Relaxed structures: I4/mmm In(101) on Fd-3m PrPt2(100)

10 cells of In(101) on 3 of PrPt2(100), with [1-3-1] along [011]; the film is strained by −0.8% and −4.3% in the plane and +4.2% along its normal. The learned potential PET-MAD placed the film on the substrate, for up to three pairs of terminations. DFT then relaxed up to 6 Å on each side of the interface, with the rest of the substrate held and the rest of the film rigid, and the same atoms of each slab alone.

The interface (In50Pr18Pt36), relaxed in r2SCAN+rVV10:
104
Lattice="5.4933 0 0 0 16.48 0 0 0 38.4" pbc="T T F"
Pt 4.452 5.481 7.066
Pt 4.452 10.975 7.066
Pt 4.452 16.468 7.066
Pr 0.162 2.754 7.373
Pr 0.162 8.248 7.373
Pr 0.162 13.741 7.373
Pt 2.675 1.35 8.608
Pt 2.659 4.137 8.599
Pt 2.675 6.843 8.608
Pt 2.659 9.63 8.599
Pt 2.675 12.336 8.608
Pt 2.659 15.124 8.599
Pr 0.082 0.006 9.565
Pr 0.082 5.499 9.565
Pr 0.082 10.992 9.565
Pt 1.349 2.745 10.536
Pt 4.111 2.751 10.507
Pt 1.349 8.238 10.536
Pt 4.111 8.244 10.507
Pt 1.349 13.731 10.536
Pt 4.111 13.738 10.507
Pr 2.79 5.491 11.498
Pr 2.79 10.984 11.498
Pr 2.79 16.477 11.498
Pt 0 1.373 12.496
Pt 0 4.12 12.496
Pt 0 6.867 12.496
Pt 0 9.613 12.496
Pt 0 12.36 12.496
Pt 0 15.107 12.496
Pr 2.755 2.732 13.474
Pr 2.747 8.239 13.461
Pr 2.755 13.745 13.474
Pt 1.365 0 14.433
Pt 4.121 -0.001 14.406
Pt 1.304 5.485 14.44
Pt 4.067 5.514 14.385
Pt 1.304 10.991 14.442
Pt 4.067 10.962 14.388
Pr 0.024 2.81 15.371
Pr 0.022 8.241 15.408
Pr 0.024 13.665 15.372
Pt 2.733 4.125 16.302
Pt 2.615 6.858 16.333
Pt 2.615 9.626 16.344
Pt 2.732 12.356 16.3
Pt 2.747 1.363 16.368
Pt 2.746 15.119 16.368
Pr 5.477 0 17.297
Pr 5.292 5.555 17.51
Pr 5.288 10.916 17.526
Pt 4.093 8.231 18.089
Pt 4.377 2.739 18.222
Pt 4.376 13.737 18.216
In 1.65 2.914 18.465
In 1.645 13.572 18.462
In 2.73 0.004 19.259
In 2.47 6.443 19.292
In 2.463 9.998 19.303
In 0.205 8.207 20.108
In 5.398 1.486 20.427
In 5.378 15.005 20.42
In 3.736 12.321 20.547
In 3.759 4.147 20.573
In 0.694 11.109 21.743
In 0.73 5.319 21.766
In 2.564 16.417 22.425
In 3.327 6.541 22.892
In 3.311 9.887 22.886
In 0.549 8.221 23.045
In 2.549 3.176 23.13
In 2.556 13.176 23.144
In 5.33 1.592 23.27
In 5.339 14.734 23.253
In 1.799 1.58 25.817
In 4.546 3.228 25.817
In 1.799 4.876 25.817
In 4.546 6.524 25.817
In 1.799 8.172 25.817
In 4.546 9.82 25.817
In 1.799 11.468 25.817
In 4.546 13.116 25.817
In 1.799 14.764 25.817
In 4.546 16.412 25.817
In 3.641 1.553 28.588
In 0.894 3.201 28.588
In 3.641 4.849 28.588
In 0.894 6.497 28.588
In 3.641 8.145 28.588
In 0.894 9.793 28.588
In 3.641 11.441 28.588
In 0.894 13.089 28.588
In 3.641 14.737 28.588
In 0.894 16.385 28.588
In 5.492 1.544 31.365
In 2.746 3.192 31.365
In 5.492 4.84 31.365
In 2.746 6.488 31.365
In 5.492 8.136 31.365
In 2.746 9.784 31.365
In 5.492 11.432 31.365
In 2.746 13.08 31.365
In 5.492 14.728 31.365
In 2.746 16.376 31.365

The strained slab of I4/mmm In(101) alone (In50), relaxed in r2SCAN+rVV10:
50
Lattice="5.4933 0 0 0 16.48 0 0 0 25.6" pbc="T T F"
In 3.68 1.539 7.219
In 0.928 3.187 7.219
In 3.672 4.831 7.224
In 0.926 6.479 7.219
In 3.673 8.12 7.214
In 0.932 9.769 7.212
In 3.685 11.418 7.215
In 0.942 13.071 7.235
In 3.688 14.72 7.233
In 0.938 16.369 7.232
In 0.062 1.557 10.003
In 2.808 3.201 10.003
In 0.061 4.851 10.001
In 2.805 6.497 10.003
In 0.059 8.147 9.999
In 2.806 9.788 9.997
In 0.061 11.436 10.003
In 2.813 13.081 10.005
In 0.067 14.736 10.012
In 2.811 16.387 10.006
In 1.907 1.59 12.802
In 4.653 3.238 12.802
In 1.907 4.886 12.802
In 4.653 6.534 12.802
In 1.907 8.182 12.802
In 4.653 9.83 12.802
In 1.907 11.478 12.802
In 4.653 13.126 12.802
In 1.907 14.774 12.802
In 4.653 16.422 12.802
In 3.748 1.563 15.572
In 1.002 3.211 15.572
In 3.748 4.859 15.572
In 1.002 6.507 15.572
In 3.748 8.155 15.572
In 1.002 9.803 15.572
In 3.748 11.451 15.572
In 1.002 13.099 15.572
In 3.748 14.747 15.572
In 1.002 16.395 15.572
In 0.106 1.555 18.349
In 2.853 3.203 18.349
In 0.106 4.851 18.349
In 2.853 6.499 18.349
In 0.106 8.146 18.349
In 2.853 9.794 18.349
In 0.106 11.443 18.349
In 2.853 13.091 18.349
In 0.106 14.739 18.349
In 2.853 16.387 18.349

The interface (In50Pr18Pt36), relaxed in r2SCAN+rVV10:
104
Lattice="5.4933 0 0 0 16.48 0 0 0 38.4" pbc="T T F"
Pr 2.739 2.756 7.205
Pr 2.739 8.249 7.205
Pr 2.739 13.743 7.205
Pt 1.319 0.005 8.159
Pt 1.319 5.498 8.159
Pt 4.173 5.49 8.163
Pt 1.319 10.991 8.159
Pt 4.173 10.983 8.163
Pt 4.173 16.477 8.163
Pr 5.489 2.75 9.119
Pr 5.489 8.243 9.119
Pr 5.489 13.737 9.119
Pt 2.747 1.387 10.046
Pt 2.74 4.106 10.043
Pt 2.747 6.881 10.046
Pt 2.74 9.599 10.043
Pt 2.747 12.374 10.046
Pt 2.74 15.092 10.043
Pr 0.001 0.005 11.068
Pr 0.001 5.498 11.068
Pr 0.001 10.991 11.068
Pt 1.377 2.747 12.035
Pt 4.125 2.748 12.027
Pt 1.377 8.24 12.035
Pt 4.125 8.241 12.027
Pt 1.377 13.733 12.035
Pt 4.125 13.735 12.027
Pr 2.758 5.494 13.023
Pr 2.74 10.997 13.02
Pr 2.74 16.47 13.02
Pt 5.48 12.372 13.942
Pt 5.48 15.096 13.942
Pt 5.485 1.381 13.961
Pt 0.022 4.113 13.964
Pt 0.021 6.875 13.964
Pt 5.486 9.607 13.96
Pr 2.781 2.75 14.972
Pr 2.781 8.237 14.973
Pr 2.68 13.734 14.997
Pt 1.347 11.002 15.835
Pt 4.092 11.033 15.825
Pt 4.09 16.434 15.826
Pt 1.346 16.464 15.835
Pt 1.429 5.495 15.857
Pt 4.165 5.494 15.867
Pr 0.06 2.772 17.054
Pr 0.062 8.216 17.054
Pr 5.375 13.734 17.095
Pt 2.791 1.371 17.7
Pt 2.793 9.617 17.7
Pt 2.799 4.122 17.803
Pt 2.802 6.865 17.805
Pt 2.647 12.331 17.811
Pt 2.646 15.137 17.814
In 1.233 0.457 19.676
In 4.235 5.487 19.688
In 1.234 10.52 19.68
In 4.013 2.27 19.955
In 1.29 3.837 20.046
In 1.286 7.137 20.046
In 4.01 8.702 19.953
In 4.204 12.038 19.993
In 1.5 13.729 19.958
In 4.205 15.412 19.997
In 1.381 0.519 22.722
In 4.133 5.469 22.727
In 1.385 10.416 22.723
In 4.113 2.173 22.895
In 4.117 8.766 22.894
In 4.126 12.054 22.939
In 1.398 13.708 22.881
In 4.123 15.367 22.941
In 1.392 3.821 22.966
In 1.394 7.113 22.966
In 3.188 0.548 25.64
In 0.441 2.196 25.64
In 3.188 3.844 25.64
In 0.441 5.492 25.64
In 3.188 7.14 25.64
In 0.441 8.788 25.64
In 3.188 10.436 25.64
In 0.441 12.084 25.64
In 3.188 13.732 25.64
In 0.441 15.38 25.64
In 5.029 0.521 28.411
In 2.283 2.169 28.411
In 5.029 3.817 28.411
In 2.283 5.465 28.411
In 5.029 7.113 28.411
In 2.283 8.761 28.411
In 5.029 10.409 28.411
In 2.283 12.057 28.411
In 5.029 13.705 28.411
In 2.283 15.353 28.411
In 1.387 0.512 31.188
In 4.134 2.16 31.188
In 1.387 3.808 31.188
In 4.134 5.456 31.188
In 1.387 7.104 31.188
In 4.134 8.752 31.188
In 1.387 10.4 31.188
In 4.134 12.048 31.188
In 1.387 13.696 31.188
In 4.134 15.344 31.188

The interface (In50Pr18Pt36), relaxed in r2SCAN+rVV10:
104
Lattice="5.4933 0 0 0 16.48 0 0 0 38.4" pbc="T T F"
Pt 1.311 -0.002 7.257
Pt 4.186 0 7.259
Pt 1.311 5.492 7.257
Pt 4.186 5.494 7.259
Pt 1.311 10.985 7.257
Pt 4.186 10.987 7.259
Pr 0.007 2.752 7.54
Pr 0.007 8.245 7.54
Pr 0.007 13.739 7.54
Pt 2.749 1.38 9.098
Pt 2.747 4.108 9.091
Pt 2.749 6.873 9.098
Pt 2.747 9.601 9.091
Pt 2.749 12.367 9.098
Pt 2.747 15.095 9.091
Pr 0 0.002 9.92
Pr 0 5.495 9.92
Pr 0 10.988 9.92
Pt 1.371 2.744 10.993
Pt 4.133 2.748 10.987
Pt 1.371 8.238 10.993
Pt 4.133 8.241 10.987
Pt 1.371 13.731 10.993
Pt 4.133 13.734 10.987
Pr 2.747 0 11.962
Pr 2.747 5.493 11.962
Pr 2.747 10.987 11.962
Pt 0.004 1.382 12.94
Pt 0 4.103 12.888
Pt 5.492 6.884 12.893
Pt 0.007 9.604 12.938
Pt 5.492 12.356 12.933
Pt 0.001 15.113 12.931
Pr 2.75 2.683 13.907
Pr 2.752 8.301 13.91
Pr 2.761 13.734 13.949
Pt 1.426 5.486 14.735
Pt 4.146 5.488 14.774
Pt 1.386 0.018 14.867
Pt 4.142 0.042 14.895
Pt 4.153 10.944 14.892
Pt 1.398 10.968 14.856
Pr 0.019 13.745 15.765
Pr 5.483 3.086 15.94
Pr 5.479 7.891 15.949
Pt 2.781 4.143 16.682
Pt 2.778 6.831 16.674
Pt 2.754 12.331 16.837
Pt 2.731 1.417 16.858
Pt 2.74 9.568 16.852
Pt 2.746 15.143 16.854
Pr 5.478 0.153 17.68
Pr 0.025 10.853 17.654
In 1.72 3.081 18.919
Pr 4.13 5.471 18.944
In 1.729 7.89 18.895
In 1.392 13.736 18.897
In 4.154 13.717 18.857
In 2.694 0.11 19.516
In 2.745 10.886 19.489
In 4.572 8.567 19.971
In 4.551 2.417 20.124
In 1.452 5.479 20.925
In 5.462 15.92 21.024
In 0.104 11.341 21.058
In 3.204 13.621 21.759
In 2.919 7.543 22.447
In 2.405 3.19 22.634
In 2.562 0.01 22.784
In 4.756 5.117 22.773
In 2.796 10.717 22.773
In 0.155 8.874 22.876
In 5.22 1.757 22.989
In 0.496 13.619 23.008
In 4.316 0.167 25.529
In 1.569 1.815 25.529
In 4.316 3.463 25.529
In 1.569 5.111 25.529
In 4.316 6.759 25.529
In 1.569 8.407 25.529
In 4.316 10.055 25.529
In 1.569 11.703 25.529
In 4.316 13.351 25.529
In 1.569 14.999 25.529
In 0.664 0.141 28.299
In 3.411 1.788 28.299
In 0.664 3.437 28.299
In 3.411 5.085 28.299
In 0.664 6.732 28.299
In 3.411 8.381 28.299
In 0.664 10.028 28.299
In 3.411 11.677 28.299
In 0.664 13.325 28.299
In 3.411 14.973 28.299
In 2.515 0.132 31.077
In 5.262 1.78 31.077
In 2.515 3.428 31.077
In 5.262 5.076 31.077
In 2.515 6.724 31.077
In 5.262 8.372 31.077
In 2.515 10.02 31.077
In 5.262 11.668 31.077
In 2.515 13.316 31.077
In 5.262 14.964 31.077
